Relaxed structures: In0.6875Ga0.3125As0.8125P0.1875/In0.25Al0.6875Ga0.0625As on InP(001)

Each layer is strained to the substrate's lattice, and an alloy is one quasirandom cell.

A superlattice of the two layers (Al16As44Ga7In25P4), relaxed in r2SCAN:
96
Lattice="8.3226 0 0 0 8.3226 0 0 0 34.7585" pbc="T T T"
Ga 8.295 4.173 0.659
In 4.229 8.297 0.737
In 8.257 8.301 0.663
In 4.173 4.179 0.77
As 1.936 4.143 2.149
As 2.059 0.015 2.159
As 6.376 4.174 2.191
P 6.266 8.303 2.226
In 6.295 2.035 3.712
In 2.024 6.255 3.693
In 6.293 6.28 3.735
In 2.015 2.062 3.758
As 4.17 2.069 5.227
As 4.141 6.244 5.193
As 0.017 6.353 5.339
As 8.3 1.954 5.396
In 0.016 4.182 6.774
In 4.136 4.173 6.75
In 4.175 8.299 6.799
Ga 8.294 8.28 6.843
P 6.337 8.214 8.201
As 6.232 4.269 8.268
As 1.977 8.318 8.287
As 2.082 4.166 8.357
In 6.288 2.03 9.606
Ga 6.238 6.296 9.628
Ga 2.034 2.069 9.663
Ga 2.091 6.258 9.682
P 4.178 6.293 10.89
As 4.076 2.04 10.98
As 8.312 6.186 11.047
As 0.083 2.154 11.141
In 4.153 4.23 12.384
Ga 0.013 4.195 12.512
In 4.177 8.262 12.5
In 8.311 8.304 12.606
As 2.031 4.199 13.928
As 6.298 4.162 13.888
P 6.203 0.006 14.018
As 2.126 8.301 14.088
In 2.127 2.131 15.543
In 6.2 2.077 15.488
In 6.213 6.251 15.46
In 2.119 6.204 15.6
As 8.308 2.092 17.013
As 8.279 6.238 17.012
As 4.182 2.111 17.184
As 4.219 6.217 17.162
Al 4.187 8.311 18.484
In 8.293 8.319 18.548
Al 4.199 4.179 18.558
In 8.278 4.172 18.566
As 2.202 8.224 19.908
As 6.112 0.006 20.016
As 2.178 4.265 19.952
As 6.136 4.16 20.082
In 2.136 2.067 21.37
Al 6.189 2.061 21.396
Al 2.132 6.263 21.371
Al 6.193 6.267 21.39
As 8.232 1.982 22.747
As 0.006 6.347 22.665
As 4.158 6.246 22.807
As 4.257 2.082 22.896
Al 4.176 4.178 24.184
In 8.309 4.182 24.172
Al 4.175 8.309 24.181
Al 8.31 8.309 24.165
As 2.094 8.32 25.516
As 6.232 8.31 25.543
As 2.19 4.163 25.61
As 6.132 4.17 25.641
Ga 2.136 2.056 26.922
Al 6.197 2.056 26.923
Al 2.136 6.265 26.918
Al 6.198 6.264 26.922
As 8.322 6.247 28.129
As 0.003 2.074 28.164
As 4.176 6.272 28.35
As 4.168 2.05 28.38
Al 4.171 4.178 29.697
In 8.308 4.177 29.695
In 8.303 8.305 29.714
Al 4.175 8.305 29.775
As 2.179 4.257 31.113
As 6.139 4.161 31.174
As 2.154 8.22 31.164
As 6.166 8.319 31.244
In 2.096 2.095 32.58
Al 6.221 2.109 32.552
Al 2.096 6.218 32.574
Al 6.219 6.21 32.559
As 8.311 6.138 33.904
As 4.165 6.228 33.913
As 4.276 2.087 33.999
As 8.21 2.177 33.986
